Relaxed structures from a DFT study of these cases:
- the reaction Ni* + N2H4(g) → Ni(N2H4)* at a top Ni atom (originally bonded to 5 Cl) on NiCl2(10-14)
- the reaction Ni(N2H4)* + 2 Cl* → Ni vacancy + NiCl2(N2H4)(g) at a top Ni atom (originally bonded to 5 Cl) on NiCl2(10-14)
- the reaction Ni* + 2 Cl* → Ni vacancy + NiCl2(g) at a top Ni atom (originally bonded to 5 Cl) on NiCl2(10-14)
- the reaction Ni* + 2 Cl* + N2H4(g) → Ni vacancy + NiCl2(N2H4)(g) at a top Ni atom (originally bonded to 5 Cl) on NiCl2(10-14)
- the etch reaction NiCl2(s) + N2H4(g) → NiCl2(N2H4)(g) of bulk NiCl2 (R-3m)
- a top Ni atom (originally bonded to 5 Cl) carrying 1 N2H4 on NiCl2(10-14)

They can include metastable forms and reference structures, such as a clean host or a free molecule. Learned potentials proposed many of the starting structures, and made any amorphous part.

A slab (48 Cl, 4 H, 2 N and 24 Ni atoms, net moment 48 μB), relaxed in r2SCAN+rVV10 with the first 18 atoms held:
78
Lattice="12.4831 0 0 -4.6805 11.5724 0 0 0 27.5" pbc="T T F"
Cl 9.55 1.821 6
Cl 6.689 3.749 6
Cl 3.828 5.678 6
Cl 0.968 7.607 6
Cl -1.893 9.536 6
Cl 7.73 11.464 6
Cl 4.924 1.132 6.312
Cl 2.064 3.06 6.312
Cl -0.797 4.989 6.312
Cl 8.825 6.918 6.312
Cl 5.965 8.847 6.312
Cl 3.104 10.775 6.312
Ni 7.295 1.563 6.384
Ni 4.435 3.492 6.384
Ni 1.574 5.42 6.384
Ni -1.287 7.349 6.384
Ni 8.336 9.278 6.384
Ni 5.475 11.207 6.384
Cl 2.518 0.643 8.748
Ni 4.868 1.047 8.716
Cl 7.227 1.459 8.701
Ni 1.998 2.97 8.719
Cl 4.36 3.385 8.699
Ni -0.859 4.898 8.729
Cl 1.499 5.311 8.701
Cl 6.414 6.433 8.748
Ni 8.766 6.824 8.719
Cl -1.359 7.238 8.701
Ni 5.907 8.763 8.716
Cl 8.265 9.169 8.699
Ni 3.049 10.694 8.718
Cl 5.405 11.104 8.702
Cl -0.354 2.572 8.769
Cl 9.279 4.494 8.77
Cl 3.556 8.364 8.751
Cl 0.699 10.29 8.751
Ni 2.478 0.578 11.136
Cl 4.825 0.979 11.106
Cl 1.964 2.903 11.105
Cl -0.899 4.838 11.126
Ni 6.369 6.371 11.135
Cl 8.717 6.767 11.105
Ni 3.512 8.301 11.138
Cl 5.86 8.697 11.106
Ni 0.658 10.226 11.138
Cl 3.004 10.626 11.11
Cl 0.126 0.163 11.156
Ni -0.398 2.505 11.167
Cl 6.866 4.035 11.156
Ni 9.233 4.428 11.167
Cl 4.006 5.961 11.161
Cl 1.155 7.885 11.163
Cl -1.697 9.806 11.161
Cl 9.743 2.107 11.273
Ni 0.07 0.042 13.462
Ni 6.775 3.938 13.462
Ni 3.931 5.86 13.476
Ni 1.085 7.781 13.478
Ni -1.763 9.699 13.476
Cl 2.437 0.479 13.551
Cl -0.365 2.408 13.57
Cl 9.131 4.423 13.57
Cl 6.292 6.296 13.55
Cl 3.45 8.217 13.555
Cl 0.603 10.137 13.555
Ni 9.688 2.027 13.72
Cl 7.335 1.748 13.832
Cl 5.632 11.314 13.83
Cl 4.523 3.676 13.868
Cl 1.681 5.598 13.877
Cl -1.162 7.515 13.878
Cl 8.474 9.428 13.868
N 9.796 2.193 15.748
H 10.771 2.207 16.039
H 9.425 3.096 16.036
H 9.512 0.311 16.262
H 8.175 1.194 16.257
N 9.138 1.201 16.588

A slab (48 Cl, 4 H, 2 N and 24 Ni atoms, net moment 48 μB), relaxed in r2SCAN+rVV10 with the first 18 atoms held:
78
Lattice="12.4831 0 0 -4.6805 11.5724 0 0 0 27.5" pbc="T T F"
Cl 9.55 1.821 6
Cl 6.689 3.749 6
Cl 3.828 5.678 6
Cl 0.968 7.607 6
Cl -1.893 9.536 6
Cl 7.73 11.464 6
Cl 4.924 1.132 6.312
Cl 2.064 3.06 6.312
Cl -0.797 4.989 6.312
Cl 8.825 6.918 6.312
Cl 5.965 8.847 6.312
Cl 3.104 10.775 6.312
Ni 7.295 1.563 6.384
Ni 4.435 3.492 6.384
Ni 1.574 5.42 6.384
Ni -1.287 7.349 6.384
Ni 8.336 9.278 6.384
Ni 5.475 11.207 6.384
Ni 4.868 1.045 8.716
Cl 7.226 1.457 8.702
Ni 1.999 2.969 8.717
Cl 4.36 3.383 8.7
Ni -0.858 4.899 8.723
Cl 1.501 5.311 8.702
Cl 6.412 6.43 8.749
Ni 8.766 6.824 8.716
Cl -1.36 7.24 8.702
Ni 5.905 8.762 8.716
Cl 8.264 9.168 8.7
Ni 3.048 10.691 8.718
Cl 5.403 11.102 8.702
Cl 2.517 0.639 8.75
Cl -0.353 2.571 8.765
Cl 9.278 4.494 8.765
Cl 3.553 8.361 8.752
Cl 0.697 10.287 8.752
Ni 2.473 0.572 11.133
Cl 4.823 0.974 11.106
Cl 1.965 2.9 11.101
Cl -0.897 4.837 11.119
Ni 6.364 6.364 11.132
Cl 8.713 6.766 11.102
Ni 3.508 8.295 11.136
Cl 5.857 8.692 11.106
Ni 0.654 10.22 11.137
Cl 3.001 10.622 11.109
Cl 0.117 0.164 11.153
Ni -0.396 2.505 11.157
Cl 6.866 4.026 11.153
Ni 9.233 4.429 11.158
Cl 4.002 5.953 11.157
Cl 1.15 7.877 11.164
Cl -1.703 9.8 11.158
Cl 9.745 2.112 11.27
Ni 0.061 0.035 13.458
Cl 2.431 0.469 13.545
Ni 6.771 3.927 13.46
Ni 3.925 5.844 13.471
Cl 6.286 6.282 13.546
Ni 1.08 7.772 13.479
Cl 3.444 8.204 13.55
Ni -1.773 9.689 13.472
Cl 0.595 10.126 13.55
Cl -0.351 2.414 13.557
Cl 9.13 4.433 13.557
Ni 9.708 2.055 13.724
Cl 7.353 1.753 13.863
Cl 4.518 3.659 13.857
Cl 1.673 5.585 13.885
Cl -1.17 7.504 13.888
Cl 8.462 9.419 13.86
Cl 5.628 11.335 13.859
N 9.825 2.219 15.752
H -1.007 3.289 16.007
H 10.13 4.159 16.028
H 10.228 1.356 16.11
H 8.876 2.238 16.118
N 10.539 3.307 16.406

A slab (48 Cl, 4 H, 2 N and 24 Ni atoms, net moment 48 μB), relaxed in r2SCAN+rVV10 with the first 18 atoms held:
78
Lattice="12.4831 0 0 -4.6805 11.5724 0 0 0 27.5" pbc="T T F"
Cl 9.55 1.821 6
Cl 6.689 3.749 6
Cl 3.828 5.678 6
Cl 0.968 7.607 6
Cl -1.893 9.536 6
Cl 7.73 11.464 6
Cl 4.924 1.132 6.312
Cl 2.064 3.06 6.312
Cl -0.797 4.989 6.312
Cl 8.825 6.918 6.312
Cl 5.965 8.847 6.312
Cl 3.104 10.775 6.312
Ni 7.295 1.563 6.384
Ni 4.435 3.492 6.384
Ni 1.574 5.42 6.384
Ni -1.287 7.349 6.384
Ni 8.336 9.278 6.384
Ni 5.475 11.207 6.384
Cl 2.514 0.641 8.749
Ni 4.865 1.043 8.716
Cl 7.225 1.456 8.701
Ni 1.998 2.968 8.72
Cl 4.358 3.382 8.699
Ni -0.86 4.896 8.728
Cl 1.498 5.308 8.7
Cl 6.412 6.432 8.749
Ni 8.765 6.823 8.719
Cl -1.359 7.237 8.7
Ni 5.905 8.76 8.718
Cl 8.263 9.168 8.698
Ni 3.046 10.69 8.718
Cl 5.403 11.101 8.701
Cl -0.354 2.57 8.768
Cl 9.279 4.494 8.765
Cl 3.555 8.36 8.751
Cl 0.696 10.286 8.751
Ni 2.475 0.576 11.137
Cl 4.822 0.976 11.105
Cl 1.964 2.903 11.107
Cl -0.899 4.837 11.123
Ni 6.37 6.37 11.139
Cl 8.718 6.77 11.102
Ni 3.512 8.298 11.139
Cl 5.858 8.698 11.108
Ni 0.655 10.224 11.138
Cl 3.003 10.621 11.108
Cl 0.121 0.165 11.164
Ni -0.395 2.507 11.166
Cl 6.865 4.037 11.157
Ni 9.232 4.43 11.163
Cl 4.006 5.958 11.168
Cl 1.155 7.882 11.167
Cl -1.701 9.805 11.163
Cl 9.75 2.104 11.265
Ni 0.061 0.045 13.469
Ni 6.791 3.933 13.47
Ni 3.942 5.857 13.484
Ni 1.087 7.778 13.481
Ni -1.768 9.696 13.477
Cl 2.433 0.477 13.554
Cl -0.365 2.417 13.575
Cl 9.131 4.418 13.551
Cl 6.298 6.296 13.553
Cl 3.45 8.215 13.557
Cl 0.599 10.133 13.555
Cl 7.343 1.714 13.738
Ni 9.679 2.048 13.703
Cl 4.54 3.673 13.891
Cl 1.689 5.595 13.889
Cl -1.162 7.512 13.881
Cl 8.468 9.43 13.875
Cl 5.625 11.339 13.866
N 9.865 2.275 15.741
H 10.522 3.038 15.875
H 10.307 1.414 16.062
H 7.927 2.04 16.072
N 8.674 2.594 16.479
H 8.791 2.318 17.448

A slab (48 Cl, 4 H, 2 N and 24 Ni atoms, net moment 48 μB), relaxed in r2SCAN+rVV10 with the first 18 atoms held:
78
Lattice="12.4831 0 0 -4.6805 11.5724 0 0 0 27.5" pbc="T T F"
Cl 9.55 1.821 6
Cl 6.689 3.749 6
Cl 3.828 5.678 6
Cl 0.968 7.607 6
Cl -1.893 9.536 6
Cl 7.73 11.464 6
Cl 4.924 1.132 6.312
Cl 2.064 3.06 6.312
Cl -0.797 4.989 6.312
Cl 8.825 6.918 6.312
Cl 5.965 8.847 6.312
Cl 3.104 10.775 6.312
Ni 7.295 1.563 6.384
Ni 4.435 3.492 6.384
Ni 1.574 5.42 6.384
Ni -1.287 7.349 6.384
Ni 8.336 9.278 6.384
Ni 5.475 11.207 6.384
Cl 2.516 0.642 8.748
Ni 4.869 1.047 8.714
Cl 7.229 1.46 8.703
Ni 1.998 2.97 8.717
Cl 4.359 3.384 8.7
Ni -0.86 4.898 8.728
Cl 1.499 5.311 8.702
Cl 6.412 6.434 8.748
Ni 8.767 6.823 8.718
Cl -1.357 7.24 8.701
Cl 3.557 8.364 8.75
Ni 5.908 8.763 8.717
Cl 8.264 9.168 8.701
Ni 3.049 10.694 8.715
Cl 5.407 11.099 8.702
Cl -0.353 2.572 8.768
Cl 9.279 4.493 8.765
Cl 0.699 10.29 8.752
Ni 2.476 0.576 11.133
Cl 4.822 0.978 11.105
Cl 1.962 2.901 11.105
Cl -0.901 4.834 11.123
Ni 6.369 6.368 11.133
Cl 8.716 6.763 11.102
Ni 3.511 8.299 11.136
Cl 5.859 8.695 11.108
Ni 0.655 10.224 11.137
Cl 3.003 10.623 11.106
Cl 0.124 0.162 11.15
Ni -0.401 2.501 11.167
Cl 6.863 4.031 11.15
Ni 9.231 4.423 11.165
Cl 4.005 5.959 11.156
Cl 1.155 7.88 11.159
Cl -1.699 9.802 11.156
Cl 9.74 2.105 11.266
Ni 0.067 0.036 13.457
Cl 2.433 0.474 13.55
Ni 6.771 3.931 13.456
Ni 3.93 5.856 13.473
Cl 6.288 6.291 13.548
Ni 1.083 7.781 13.476
Ni -1.765 9.696 13.469
Cl -0.37 2.403 13.57
Cl 9.128 4.413 13.572
Cl 3.446 8.213 13.552
Cl 0.603 10.134 13.551
Ni 9.683 2.019 13.714
Cl 7.328 1.739 13.818
Cl 5.629 11.304 13.817
Cl 4.518 3.671 13.86
Cl 1.679 5.597 13.866
Cl -1.165 7.51 13.87
Cl 8.47 9.422 13.861
N 9.786 2.162 15.745
H 10.759 2.155 16.043
H 9.428 3.065 16.047
H 9.465 0.277 16.222
H 8.145 1.185 16.235
N 9.108 1.167 16.566

A molecule (2 Cl, 4 H, 2 N and 1 Ni atoms, net moment 2 μB), relaxed in r2SCAN+rVV10:
9
pbc="F F F"
Ni -1.308 -0.698 -0.311
Cl -1.91 0.126 -2.153
Cl -1.459 -1.43 1.669
N 0.632 -0.217 -0.308
N 0.951 0.873 0.605
H 0.945 0.073 -1.231
H 1.228 -0.993 -0.031
H 0.405 1.666 0.276
H 0.517 0.6 1.485

A molecule (2 Cl, 4 H, 2 N and 1 Ni atoms), relaxed in r2SCAN+rVV10:
9
pbc="F F F"
Ni -1.273 0.118 -0.647
Cl -2.233 0.652 1.139
Cl -0.607 -0.214 -2.601
N 0.201 -0.573 0.163
N 1.193 0.384 0.559
H -0.094 -1.068 1.002
H 0.644 -1.232 -0.475
H 1.463 0.876 -0.287
H 0.707 1.057 1.147
